Relaxed crystal structures

MnB2O4 (P21), relaxed in r2SCAN+U:
{"group": "P2_1", "cell": {"a": 7.217, "b": 7.563, "c": 4.32, "beta": 92.51}, "sites": [["Mn", "2a", 0.484, -0.0029, 0.2618], ["Mn", "2a", 0.0152, 1, 0.2006], ["B", "2a", 0.187, 0.834, 0.7379], ["B", "2a", 0.8013, 0.8381, 0.7125], ["B", "2a", 0.7011, 0.6731, 0.2069], ["B", "2a", 0.6815, 0.1681, 0.7675], ["O", "2a", 0.2681, 0.1804, 0.4578], ["O", "2a", 0.7001, 0.3045, 0.5273], ["O", "2a", 0.314, 0.4924, 0.3724], ["O", "2a", 0.2533, 0.9932, 0.9106], ["O", "2a", 0.1908, 0.3049, 0.9536], ["O", "2a", 0.1827, 0.6872, 0.9646], ["O", "2a", 0.4966, 0.2043, 0.8976], ["O", "2a", 0.9942, 0.8759, 0.6231]]}

CaMn3B8O16 (P1), relaxed in r2SCAN+U:
{"group": "P1", "cell": {"a": 7.28, "b": 7.576, "c": 4.347, "alpha": 90.69, "beta": 92.15, "gamma": 89.81}, "sites": [["Ca", "1a", 0.0152, 0, 0.2006], ["Mn", "1a", 0.4843, 0.9793, 0.2454], ["Mn", "1a", 0.5099, 0.4927, 0.7228], ["Mn", "1a", 0.9843, 0.4793, 0.7875], ["B", "1a", 0.1799, 0.822, 0.7358], ["B", "1a", 0.8015, 0.3267, 0.2462], ["B", "1a", 0.7885, 0.8353, 0.7189], ["B", "1a", 0.1898, 0.3192, 0.2879], ["B", "1a", 0.6921, 0.6652, 0.2079], ["B", "1a", 0.2999, 0.1591, 0.7872], ["B", "1a", 0.6689, 0.1678, 0.7494], ["B", "1a", 0.3021, 0.6509, 0.2273], ["O", "1a", 0.2693, 0.1674, 0.4549], ["O", "1a", 0.7239, 0.677, 0.5428], ["O", "1a", 0.6798, 0.3006, 0.5], ["O", "1a", 0.2764, 0.7932, 0.452], ["O", "1a", 0.2879, 0.4805, 0.3778], ["O", "1a", 0.6784, 0.99, 0.6123], ["O", "1a", 0.2708, 0.9746, 0.8942], ["O", "1a", 0.7589, 0.4947, 0.0869], ["O", "1a", 0.1792, 0.2805, 0.9569], ["O", "1a", 0.7746, 0.8108, 0.0517], ["O", "1a", 0.1747, 0.6715, 0.9527], ["O", "1a", 0.8034, 0.1908, 0.0033], ["O", "1a", 0.4887, 0.2053, 0.888], ["O", "1a", 0.49, 0.6734, 0.1088], ["O", "1a", 0.985, 0.8758, 0.6643], ["O", "1a", -0.0068, 0.337, 0.3844]]}

CaB2O4 (C2/c), no spin, relaxed in r2SCAN+U:
{"group": "C2/c", "cell": {"a": 10.127, "b": 6.104, "c": 4.523, "beta": 110.65}, "sites": [["Ca", "4e", 0.5, 0.8057, 0.25], ["B", "8f", 0.301, 0.608, 0.5949], ["O", "8f", 0.3519, 0.8382, 0.5547], ["O", "8f", 0.3479, 0.5587, 0.9291]]}
